Relaxed structures: Fd-3m ScNi2(111) on I4/mmm WSi2(101)

4 cells of ScNi2(111) on 6 of WSi2(101), with [1-21] along [10-1]; the film is strained by +0.6% and −0.6% in the plane and +0.1% along its normal. The learned potential PET-MAD placed the film on the substrate, for up to three pairs of terminations. DFT then relaxed up to 6 Å on each side of the interface, with the rest of the substrate held and the rest of the film rigid, and the same atoms of each slab alone.

The interface (48 Ni, 24 Sc, 48 Si and 24 W atoms), relaxed in r2SCAN+rVV10:
144
Lattice="0 8.4275 0 -9.6108 0 0 0 0 35.84" pbc="T T F"
Si -8.005 3.053 6.704
Si -4.802 3.053 6.704
Si -1.598 3.053 6.704
Si -9.607 7.267 6.704
Si -6.404 7.267 6.704
Si -3.2 7.267 6.704
W -8.007 0.613 7.648
W -4.803 0.613 7.648
W -1.599 0.613 7.648
W -9.608 4.827 7.648
W -6.405 4.827 7.648
W -3.201 4.827 7.648
Si -9.608 2.4 8.545
Si -6.405 2.4 8.545
Si -3.201 2.4 8.545
Si -8.006 6.614 8.545
Si -4.803 6.614 8.545
Si -1.599 6.614 8.545
Si -8.007 4.21 9.536
Si -4.804 4.21 9.536
Si -1.6 4.21 9.536
Si -9.609 8.424 9.536
Si -6.405 8.424 9.536
Si -3.202 8.424 9.536
W -8.009 1.793 10.566
W -4.805 1.793 10.566
W -1.602 1.793 10.566
W -6.407 6.007 10.566
W -3.203 6.007 10.566
W 0 6.007 10.566
Si -6.406 3.591 11.527
Si -3.203 3.591 11.527
Si 0.001 3.591 11.527
Si -8.008 7.804 11.527
Si -4.805 7.804 11.527
Si -1.601 7.804 11.527
Si -6.401 1.194 12.518
Si -3.203 1.188 12.527
Si -0.005 1.194 12.518
Si -8.008 5.41 12.511
Si -4.796 5.406 12.523
Si -1.61 5.406 12.523
W -8.008 3.003 13.477
W -4.793 2.994 13.504
W -1.613 2.994 13.504
W -6.394 7.216 13.495
W -3.203 7.207 13.51
W -0.011 7.217 13.495
Si -8.007 0.591 14.495
Si -4.795 0.57 14.522
Si -1.612 0.569 14.521
Si -6.381 4.802 14.483
Si -3.203 4.783 14.543
Si -0.024 4.802 14.483
Si -8.008 6.622 15.418
Si -6.361 2.393 15.461
Si -0.044 2.393 15.458
Si -4.778 6.596 15.547
Si -1.627 6.595 15.546
Si -3.203 2.387 15.569
W -8.007 4.181 16.325
W -9.605 8.393 16.449
W -4.84 4.162 16.483
W -1.564 4.164 16.482
W -6.414 8.393 16.45
W -3.202 8.363 16.469
Si -8.011 1.854 17.154
Si -9.49 5.957 17.274
Si -6.525 5.954 17.277
Si -4.852 1.7 17.441
Si -1.55 1.702 17.438
Si -3.201 5.862 17.567
Ni -9.284 3.212 18.61
Ni -6.713 3.211 18.603
Ni -4.433 7.539 18.74
Ni -1.928 7.552 18.711
Ni -3.194 1.121 18.948
Ni -4.365 3.212 19.047
Ni -2.019 3.212 19.049
Ni -5.336 5.299 18.972
Ni -1.051 5.301 18.975
Ni -9.173 7.378 18.97
Ni -6.803 7.376 18.977
Ni -7.986 0.947 19.057
Sc -7.997 5.19 19.764
Sc -5.615 1.139 20.176
Sc -0.761 1.137 20.164
Sc -3.192 5.381 20.371
Ni -7.996 2.575 20.745
Ni -3.191 2.507 20.949
Ni -5.542 6.757 20.86
Ni -0.835 6.763 20.852
Sc -5.657 3.937 21.308
Sc -0.726 3.934 21.309
Sc -3.187 8.189 21.276
Sc -7.994 7.992 21.363
Ni -9.189 1.82 22.758
Ni -6.802 1.82 22.758
Ni -4.408 1.819 22.831
Ni -1.972 1.818 22.83
Ni -7.995 3.942 22.779
Ni -3.19 3.931 22.832
Ni -9.201 6.023 22.795
Ni -6.79 6.022 22.798
Ni -4.388 6.044 22.824
Ni -1.99 6.045 22.821
Ni -5.588 8.154 22.808
Ni -0.79 8.155 22.807
Sc -5.591 3.943 24.272
Sc -0.786 3.943 24.272
Sc -7.994 8.157 24.272
Sc -3.189 8.157 24.272
Ni -5.593 1.126 24.774
Ni -0.788 1.126 24.774
Ni -7.996 5.34 24.774
Ni -3.19 5.34 24.774
Sc -7.995 2.526 25.209
Sc -3.189 2.526 25.209
Sc -5.592 6.739 25.209
Sc -0.787 6.739 25.209
Ni -9.201 0.421 26.754
Ni -6.793 0.42 26.754
Ni -4.396 0.421 26.754
Ni -1.987 0.42 26.754
Ni -5.592 2.519 26.752
Ni -0.787 2.519 26.752
Ni -9.195 4.634 26.754
Ni -6.798 4.635 26.754
Ni -4.39 4.634 26.754
Ni -1.993 4.635 26.754
Ni -7.995 6.733 26.752
Ni -3.189 6.733 26.752
Sc -7.991 2.526 28.124
Sc -3.186 2.526 28.124
Sc -5.589 6.74 28.124
Sc -0.783 6.74 28.124
Ni -5.589 3.924 28.699
Ni -0.784 3.924 28.699
Ni -7.992 8.138 28.699
Ni -3.187 8.138 28.699
Sc -5.591 1.102 29.19
Sc -0.786 1.102 29.19
Sc -7.994 5.316 29.19
Sc -3.188 5.316 29.19

The strained slab of Fd-3m ScNi2(111) alone (48 Ni and 24 Sc atoms), relaxed in r2SCAN+rVV10:
72
Lattice="0 8.4275 0 -9.6108 0 0 0 0 24" pbc="T T F"
Ni -7.993 1.137 6.904
Ni -3.188 1.137 6.904
Ni -9.205 3.264 6.9
Ni -6.781 3.265 6.901
Ni -4.4 3.264 6.9
Ni -1.976 3.265 6.901
Ni -5.59 5.351 6.904
Ni -0.785 5.351 6.904
Ni -9.184 7.478 6.901
Ni -6.803 7.478 6.9
Ni -4.378 7.478 6.901
Ni -1.997 7.478 6.9
Sc -5.591 1.151 8.034
Sc -0.786 1.151 8.034
Sc -7.994 5.365 8.034
Sc -3.188 5.365 8.034
Ni -7.994 2.552 8.767
Ni -3.189 2.552 8.767
Ni -5.591 6.766 8.767
Ni -0.786 6.766 8.767
Sc -5.591 3.952 9.22
Sc -0.785 3.952 9.22
Sc -7.994 8.166 9.22
Sc -3.188 8.166 9.22
Ni -9.197 1.84 10.706
Ni -6.791 1.841 10.705
Ni -4.391 1.84 10.706
Ni -1.986 1.841 10.705
Ni -7.994 3.95 10.71
Ni -3.188 3.95 10.71
Ni -9.194 6.054 10.705
Ni -6.794 6.054 10.706
Ni -4.388 6.054 10.705
Ni -1.989 6.054 10.706
Ni -5.591 8.164 10.71
Ni -0.786 8.164 10.71
Sc -5.591 3.954 12.172
Sc -0.786 3.954 12.172
Sc -7.994 8.168 12.172
Sc -3.188 8.168 12.172
Ni -5.593 1.137 12.674
Ni -0.787 1.137 12.674
Ni -7.995 5.35 12.674
Ni -3.19 5.35 12.674
Sc -7.994 2.537 13.109
Sc -3.189 2.537 13.109
Sc -5.592 6.75 13.109
Sc -0.786 6.75 13.109
Ni -9.201 0.432 14.653
Ni -6.792 0.431 14.653
Ni -4.395 0.432 14.653
Ni -1.987 0.431 14.653
Ni -5.592 2.53 14.652
Ni -0.786 2.53 14.652
Ni -9.195 4.644 14.653
Ni -6.798 4.645 14.653
Ni -4.389 4.644 14.653
Ni -1.993 4.645 14.653
Ni -7.994 6.744 14.652
Ni -3.189 6.744 14.652
Sc -7.991 2.537 16.024
Sc -3.186 2.537 16.024
Sc -5.588 6.751 16.024
Sc -0.783 6.751 16.024
Ni -5.589 3.935 16.599
Ni -0.783 3.935 16.599
Ni -7.992 8.149 16.599
Ni -3.186 8.149 16.599
Sc -5.591 1.113 17.089
Sc -0.785 1.113 17.089
Sc -7.993 5.327 17.089
Sc -3.188 5.327 17.089

The interface (48 Ni, 24 Sc, 48 Si and 24 W atoms), relaxed in r2SCAN+rVV10:
144
Lattice="0 8.4275 0 -9.6108 0 0 0 0 35.84" pbc="T T F"
Si -8.005 3.053 6.774
Si -4.802 3.053 6.774
Si -1.598 3.053 6.774
Si -9.607 7.267 6.774
Si -6.404 7.267 6.774
Si -3.2 7.267 6.774
W -8.007 0.613 7.718
W -4.803 0.613 7.718
W -1.599 0.613 7.718
W -9.608 4.827 7.718
W -6.405 4.827 7.718
W -3.201 4.827 7.718
Si -9.608 2.4 8.614
Si -6.405 2.4 8.614
Si -3.201 2.4 8.614
Si -8.006 6.614 8.614
Si -4.803 6.614 8.614
Si -1.599 6.614 8.614
Si -8.007 4.21 9.606
Si -4.804 4.21 9.606
Si -1.6 4.21 9.606
Si -9.609 8.424 9.606
Si -6.405 8.424 9.606
Si -3.202 8.424 9.606
W -8.009 1.793 10.636
W -4.805 1.793 10.636
W -1.602 1.793 10.636
W -6.407 6.007 10.636
W -3.203 6.007 10.636
W 0 6.007 10.636
Si -6.406 3.591 11.597
Si -3.203 3.591 11.597
Si 0.001 3.591 11.597
Si -8.008 7.804 11.597
Si -4.805 7.804 11.597
Si -1.601 7.804 11.597
Si -9.603 1.192 12.599
Si -6.407 1.183 12.601
Si -3.21 1.192 12.599
Si -7.998 5.405 12.599
Si -4.815 5.405 12.599
Si -1.601 5.408 12.595
W -1.601 2.987 13.532
W -7.998 2.992 13.565
W -4.816 2.992 13.564
W -9.597 7.21 13.555
W -6.407 7.197 13.571
W -3.215 7.21 13.556
Si -9.576 4.798 14.547
Si -3.237 4.798 14.546
Si -8.001 0.569 14.597
Si -4.813 0.57 14.597
Si -1.601 0.584 14.559
Si -6.407 4.797 14.619
Si -1.601 6.608 15.539
Si -9.582 2.386 15.574
Si -6.407 2.386 15.595
Si -3.232 2.386 15.573
Si -8.022 6.597 15.628
Si -4.791 6.597 15.628
W -1.602 4.181 16.337
W -8.032 4.18 16.531
W -4.781 4.181 16.53
W -6.406 8.368 16.508
W -3.154 8.415 16.496
W -0.047 8.415 16.498
Si -1.602 1.856 17.358
Si -3.102 5.902 17.45
Si -7.937 1.706 17.486
Si -4.875 1.705 17.484
Si -0.097 5.902 17.45
Si -6.407 5.953 17.605
Sc -4.418 7.819 18.949
Sc -6.402 3.592 19.008
Sc -8.389 7.819 18.951
Sc -1.585 4.04 19.137
Ni -1.585 0.938 19.307
Ni -6.402 1.041 19.257
Ni -8.601 5.16 19.288
Ni -4.199 5.159 19.288
Sc -1.598 6.861 19.745
Sc -8.931 2.236 19.991
Sc -3.86 2.238 19.979
Sc -6.4 6.323 20.358
Ni -2.802 0.199 21.347
Ni -7.585 0.217 21.376
Ni -5.211 0.219 21.373
Ni -0.383 0.197 21.351
Ni -6.398 2.281 21.391
Ni -1.593 2.311 21.38
Ni -7.625 4.35 21.414
Ni -5.171 4.349 21.414
Ni -2.817 4.45 21.353
Ni -0.368 4.45 21.357
Ni -8.813 6.509 21.382
Ni -3.983 6.51 21.38
Sc -1.592 6.534 22.778
Sc -8.808 2.325 22.903
Sc -3.985 2.325 22.897
Sc -6.396 6.544 23.054
Ni -1.593 3.729 23.327
Ni -8.802 7.936 23.336
Ni -3.993 7.937 23.334
Ni -6.398 3.699 23.366
Sc -6.396 0.921 23.843
Sc -1.592 0.878 23.839
Sc -8.827 5.119 23.852
Sc -3.966 5.118 23.852
Ni -8.799 0.904 25.306
Ni -3.993 0.904 25.306
Ni -7.594 3.019 25.309
Ni -5.199 3.019 25.305
Ni -2.788 3.019 25.309
Ni -0.394 3.019 25.305
Ni -6.396 5.118 25.306
Ni -1.591 5.118 25.306
Ni -7.602 7.232 25.305
Ni -5.191 7.232 25.309
Ni -2.796 7.232 25.305
Ni -0.386 7.232 25.309
Sc -6.399 0.906 26.812
Sc -1.593 0.906 26.812
Sc -8.802 5.119 26.812
Sc -3.996 5.119 26.812
Ni -8.802 2.308 27.235
Ni -3.996 2.308 27.235
Ni -6.399 6.521 27.235
Ni -1.594 6.521 27.235
Sc -6.4 3.704 27.986
Sc -1.594 3.704 27.986
Sc -8.803 7.918 27.986
Sc -3.997 7.918 27.986
Ni -7.586 1.587 29.11
Ni -5.214 1.587 29.109
Ni -2.781 1.587 29.11
Ni -0.408 1.587 29.109
Ni -8.803 3.726 29.11
Ni -3.998 3.726 29.11
Ni -7.617 5.801 29.109
Ni -5.184 5.801 29.11
Ni -2.811 5.801 29.109
Ni -0.378 5.801 29.11
Ni -6.401 7.94 29.11
Ni -1.595 7.94 29.11

The strained slab of Fd-3m ScNi2(111) alone (48 Ni and 24 Sc atoms), relaxed in r2SCAN+rVV10:
72
Lattice="0 8.4275 0 -9.6108 0 0 0 0 24" pbc="T T F"
Sc -6.393 3.741 6.865
Sc -1.588 3.741 6.865
Sc -8.796 7.955 6.865
Sc -3.99 7.955 6.865
Ni -6.394 0.923 7.392
Ni -1.588 0.923 7.392
Ni -8.796 5.137 7.392
Ni -3.991 5.137 7.392
Sc -8.796 2.318 8.003
Sc -3.99 2.318 8.003
Sc -6.393 6.532 8.003
Sc -1.588 6.532 8.003
Ni -7.602 0.219 9.342
Ni -5.186 0.219 9.342
Ni -2.797 0.219 9.342
Ni -0.38 0.219 9.342
Ni -6.394 2.343 9.339
Ni -1.588 2.343 9.339
Ni -7.588 4.433 9.342
Ni -5.199 4.433 9.342
Ni -2.783 4.433 9.342
Ni -0.394 4.433 9.342
Ni -8.796 6.557 9.339
Ni -3.991 6.557 9.339
Sc -8.796 2.336 10.887
Sc -3.991 2.336 10.887
Sc -6.394 6.55 10.887
Sc -1.588 6.55 10.887
Ni -6.394 3.731 11.33
Ni -1.589 3.731 11.33
Ni -8.797 7.945 11.33
Ni -3.992 7.945 11.33
Sc -6.394 0.916 11.806
Sc -1.588 0.916 11.806
Sc -8.796 5.13 11.806
Sc -3.991 5.13 11.806
Ni -8.796 0.915 13.284
Ni -3.99 0.915 13.284
Ni -7.591 3.03 13.288
Ni -5.196 3.03 13.284
Ni -2.786 3.03 13.288
Ni -0.391 3.03 13.284
Ni -6.393 5.128 13.284
Ni -1.588 5.128 13.284
Ni -7.599 7.243 13.284
Ni -5.188 7.243 13.288
Ni -2.794 7.243 13.284
Ni -0.383 7.243 13.288
Sc -6.396 0.916 14.79
Sc -1.591 0.916 14.79
Sc -8.799 5.13 14.79
Sc -3.993 5.13 14.79
Ni -8.799 2.319 15.213
Ni -3.994 2.319 15.213
Ni -6.396 6.532 15.213
Ni -1.591 6.532 15.213
Sc -6.397 3.715 15.964
Sc -1.592 3.715 15.964
Sc -8.8 7.929 15.964
Sc -3.994 7.929 15.964
Ni -7.583 1.598 17.088
Ni -5.211 1.598 17.088
Ni -2.778 1.598 17.088
Ni -0.406 1.598 17.088
Ni -8.8 3.737 17.089
Ni -3.995 3.737 17.089
Ni -7.614 5.812 17.088
Ni -5.181 5.812 17.088
Ni -2.808 5.812 17.088
Ni -0.375 5.812 17.088
Ni -6.398 7.951 17.089
Ni -1.592 7.951 17.089

The interface (48 Ni, 24 Sc, 48 Si and 24 W atoms), relaxed in r2SCAN+rVV10:
144
Lattice="0 8.4275 0 -9.6108 0 0 0 0 35.84" pbc="T T F"
Si -8.005 3.053 6.505
Si -4.802 3.053 6.505
Si -1.598 3.053 6.505
Si -9.607 7.267 6.505
Si -6.404 7.267 6.505
Si -3.2 7.267 6.505
W -8.007 0.613 7.45
W -4.803 0.613 7.45
W -1.599 0.613 7.45
W -9.608 4.827 7.45
W -6.405 4.827 7.45
W -3.201 4.827 7.45
Si -9.608 2.4 8.346
Si -6.405 2.4 8.346
Si -3.201 2.4 8.346
Si -8.006 6.614 8.346
Si -4.803 6.614 8.346
Si -1.599 6.614 8.346
Si -8.007 4.21 9.338
Si -4.804 4.21 9.338
Si -1.6 4.21 9.338
Si -9.609 8.424 9.338
Si -6.405 8.424 9.338
Si -3.202 8.424 9.338
W -8.009 1.793 10.368
W -4.805 1.793 10.368
W -1.602 1.793 10.368
W -6.407 6.007 10.368
W -3.203 6.007 10.368
W 0 6.007 10.368
Si -6.406 3.591 11.328
Si -3.203 3.591 11.328
Si 0.001 3.591 11.328
Si -8.008 7.804 11.328
Si -4.805 7.804 11.328
Si -1.601 7.804 11.328
Si -6.41 1.192 12.328
Si -3.2 1.192 12.328
Si 0.001 1.178 12.329
Si -7.995 5.402 12.315
Si -4.805 5.394 12.333
Si -1.615 5.402 12.315
W -8.011 2.964 13.294
W -4.805 2.99 13.314
W -1.599 2.964 13.294
W -6.408 7.183 13.267
W -3.201 7.183 13.267
W 0.001 7.202 13.301
Si 0.001 4.799 14.183
Si -8.044 0.564 14.343
Si -4.805 0.604 14.259
Si -1.566 0.564 14.343
Si -6.401 4.767 14.333
Si -3.209 4.767 14.333
Si -4.805 6.488 15.234
Si 0.001 2.304 15.304
Si -8.016 6.581 15.34
Si -1.593 6.581 15.34
Si -6.338 2.357 15.454
Si -3.271 2.357 15.454
W -8.081 4.194 16.063
W -1.529 4.195 16.063
W -6.356 8.316 16.076
W -3.253 8.316 16.076
W -4.805 4.201 16.414
W 0.001 8.391 16.395
Si 0.001 5.527 17.507
Si -4.805 7.179 17.629
Si -7.616 0.823 17.885
Si -1.994 0.823 17.885
Sc -4.805 1.618 17.913
Si -6.806 3.468 17.936
Si -2.803 3.468 17.936
Sc 0.001 2.618 18.066
Sc -7.23 6.324 18.053
Sc -2.379 6.324 18.053
Ni -6.043 8.351 19.496
Ni -3.567 8.351 19.496
Ni -8.379 4.335 19.574
Ni -1.23 4.335 19.574
Ni -4.805 6.275 19.639
Ni 0.001 6.424 19.602
Ni -7.197 2.131 19.682
Ni -2.413 2.131 19.682
Ni -8.451 0.032 19.802
Ni -1.159 0.032 19.802
Ni -5.949 4.276 19.803
Ni -3.661 4.276 19.803
Sc -4.805 2.072 21.036
Sc 0.001 2.162 21.109
Sc -7.188 6.336 21.113
Sc -2.421 6.336 21.113
Ni -4.805 7.739 21.534
Ni -7.251 3.521 21.624
Ni -2.358 3.521 21.624
Ni 0.001 7.67 21.694
Sc 0.001 4.947 22.047
Sc -7.216 0.696 22.091
Sc -2.393 0.696 22.091
Sc -4.804 4.894 22.2
Ni -4.804 0.715 23.543
Ni -9.61 0.706 23.588
Ni -8.414 2.816 23.587
Ni -6.01 2.809 23.56
Ni -3.599 2.809 23.561
Ni -1.194 2.816 23.586
Ni -7.214 4.929 23.579
Ni -2.394 4.929 23.579
Ni -8.406 7.023 23.614
Ni -6.006 7.036 23.554
Ni -3.603 7.036 23.553
Ni -1.202 7.023 23.615
Sc -7.206 0.709 25.073
Sc -2.401 0.709 25.073
Sc -9.609 4.922 25.073
Sc -4.803 4.922 25.073
Ni -4.806 2.109 25.535
Ni 0 2.109 25.535
Ni -7.208 6.323 25.535
Ni -2.403 6.323 25.535
Sc -7.206 3.505 26.03
Sc -2.401 3.505 26.03
Sc -9.609 7.719 26.03
Sc -4.803 7.719 26.03
Ni -8.409 1.403 27.479
Ni -6.006 1.399 27.477
Ni -3.604 1.403 27.479
Ni -1.201 1.399 27.477
Ni -9.609 3.509 27.477
Ni -4.804 3.509 27.477
Ni -8.409 5.612 27.477
Ni -6.007 5.616 27.479
Ni -3.604 5.612 27.477
Ni -1.201 5.616 27.479
Ni -7.207 7.722 27.477
Ni -2.401 7.722 27.477
Sc -7.202 3.503 28.982
Sc -2.397 3.503 28.982
Sc -9.605 7.717 28.982
Sc -4.799 7.717 28.982
Ni -7.205 0.694 29.358
Ni -2.4 0.694 29.358
Ni -9.608 4.908 29.358
Ni -4.802 4.908 29.358

The strained slab of Fd-3m ScNi2(111) alone (48 Ni and 24 Sc atoms), relaxed in r2SCAN+rVV10:
72
Lattice="0 8.4275 0 -9.6108 0 0 0 0 25.6" pbc="T T F"
Sc -9.609 2.103 7.315
Sc -4.804 2.103 7.315
Sc -7.206 6.317 7.315
Sc -2.401 6.317 7.315
Ni -8.393 0.011 8.617
Ni -6.021 0.011 8.616
Ni -3.587 0.011 8.617
Ni -1.216 0.011 8.616
Ni -7.207 2.088 8.619
Ni -2.401 2.088 8.619
Ni -8.424 4.225 8.616
Ni -5.99 4.225 8.617
Ni -3.618 4.225 8.616
Ni -1.184 4.225 8.617
Ni -9.609 6.302 8.619
Ni -4.804 6.302 8.619
Sc -4.805 2.109 10.136
Sc 0.001 2.109 10.136
Sc -7.208 6.323 10.136
Sc -2.402 6.323 10.136
Ni -7.208 3.51 10.541
Ni -2.402 3.51 10.541
Ni -4.805 7.724 10.541
Ni 0 7.724 10.541
Sc -7.207 0.69 11.061
Sc -2.402 0.69 11.061
Sc -4.805 4.904 11.061
Sc 0.001 4.904 11.061
Ni -4.805 0.69 12.527
Ni 0 0.69 12.527
Ni -8.406 2.803 12.525
Ni -6.01 2.803 12.524
Ni -3.6 2.803 12.525
Ni -1.205 2.803 12.524
Ni -7.208 4.904 12.527
Ni -2.402 4.904 12.527
Ni -8.413 7.017 12.524
Ni -6.003 7.017 12.525
Ni -3.608 7.017 12.524
Ni -1.198 7.017 12.525
Sc -7.208 0.697 14.019
Sc -2.402 0.697 14.019
Sc -4.805 4.91 14.019
Sc 0 4.91 14.019
Ni -4.807 2.097 14.482
Ni -0.002 2.097 14.482
Ni -7.21 6.311 14.482
Ni -2.404 6.311 14.482
Sc -7.208 3.493 14.976
Sc -2.402 3.493 14.976
Sc -4.805 7.707 14.976
Sc 0 7.707 14.976
Ni -8.411 1.391 16.426
Ni -6.008 1.387 16.424
Ni -3.606 1.391 16.426
Ni -1.203 1.387 16.424
Ni -4.806 3.497 16.423
Ni 0 3.497 16.423
Ni -8.411 5.6 16.424
Ni -6.008 5.604 16.426
Ni -3.605 5.6 16.424
Ni -1.203 5.604 16.426
Ni -7.208 7.71 16.423
Ni -2.403 7.71 16.423
Sc -7.204 3.491 17.929
Sc -2.398 3.491 17.929
Sc -9.606 7.705 17.929
Sc -4.801 7.705 17.929
Ni -7.207 0.682 18.305
Ni -2.401 0.682 18.305
Ni -9.609 4.896 18.305
Ni -4.804 4.896 18.305
